Relaxed structures: Zr on CdSe(10-10)

The contact is strained to fit the semiconductor's face, in one or more orientations, and the learned potential PET-MAD chose the terminations. DFT then relaxed each cell, with the semiconductor's middle held.

A periodic cell with two interfaces (Cd23Se30Zr46), relaxed in r2SCAN:
99
Lattice="4.3461 7.0889 0 -4.3461 7.0889 0 1.3498 3.5207 41.1636" pbc="T T T"
Se 0 0.879 0.627
Cd 0 3.544 0.627
Se 0 7.968 0.627
Cd 0 10.633 0.627
Se 0 4.424 3.136
Cd 0 7.088 3.136
Se 0 11.513 3.136
Cd 0 14.177 3.136
Se -2.173 7.968 4.391
Se 2.173 7.968 4.391
Cd -2.173 10.633 4.391
Cd 2.173 10.633 4.391
Cd -2.176 7.067 6.88
Cd 2.151 7.092 6.882
Se 2.179 11.505 6.885
Se 2.185 4.416 6.955
Cd -0.018 3.419 8.035
Se 4.341 7.874 8.143
Cd 0.044 10.547 8.098
Se -0.022 7.91 8.153
Se -0.26 3.871 10.712
Cd 0.629 7.519 10.705
Cd 3.618 7.608 10.699
Se 0.25 11.098 10.767
Zr 2.135 4.795 11.195
Se -2.133 7.462 12.322
Zr 0.539 2.347 12.977
Zr -0.481 9.473 12.979
Zr -0.495 5.446 13.058
Zr 0.315 12.79 13.052
Zr 2.104 7.391 13.206
Se 2.239 10.145 13.607
Se 2.126 4.701 13.799
Zr -2.089 7.465 15.254
Zr 0.912 8.525 15.78
Zr 3.881 9.458 15.843
Zr 1.657 11.674 15.828
Zr 0.417 5.386 15.927
Zr 3.558 6.464 15.858
Zr -1.379 10.418 15.894
Zr -0.503 7.235 18.211
Zr -2.902 9.144 18.245
Zr 0.3 10.259 18.435
Zr 0.909 13.303 18.375
Zr 2.051 5.119 18.487
Zr 2.647 8.138 18.452
Zr 3.323 11.195 18.47
Zr -1.197 8.895 20.861
Zr 0.773 3.853 21.018
Zr -1.735 5.889 20.965
Zr 1.248 6.929 20.959
Zr 4.417 7.949 21.003
Zr 1.995 9.943 21.017
Zr -0.546 12.03 20.994
Zr 0.149 10.241 23.442
Zr -2.85 9.258 23.541
Zr 3.38 11.144 23.599
Zr 0.901 13.253 23.59
Zr 1.998 5.225 23.704
Zr -0.31 7.176 23.653
Zr 2.625 8.108 23.73
Zr -1.182 8.919 26.033
Zr -0.556 11.925 26.051
Zr 2.708 12.977 26.101
Zr 0.181 15.058 26.111
Zr 1.821 10.019 26.164
Zr 0.601 3.925 26.258
Zr 1.245 7.086 26.819
Se -0.744 13.621 28.139
Se -2.802 9.279 28.324
Zr -0.035 9.674 28.744
Zr 1.367 11.968 28.843
Zr 3.197 9.254 28.857
Zr 1.648 4.836 29.063
Zr -1.302 7.094 29.082
Se 1.212 7.59 29.849
Se 3.619 11.528 30.426
Se -0.668 11.419 30.765
Cd 0.69 14.105 31.017
Se -0.907 7.739 32.838
Se 3.523 7.978 33.012
Cd 3.556 10.635 33.061
Cd -0.819 10.304 33.239
Cd 1.271 7.093 34.209
Se 1.393 4.413 34.275
Se 1.343 11.468 34.266
Cd 1.351 14.166 34.306
Cd 1.35 3.52 36.772
Se 1.35 7.945 36.772
Cd 1.35 10.609 36.772
Se 1.35 15.033 36.772
Cd -0.823 7.065 38.027
Cd 3.523 7.065 38.027
Se -0.823 11.489 38.027
Se 3.523 11.489 38.027
Se -0.823 7.945 40.536
Se 3.523 7.945 40.536
Cd -0.823 10.609 40.536
Cd 3.523 10.609 40.536
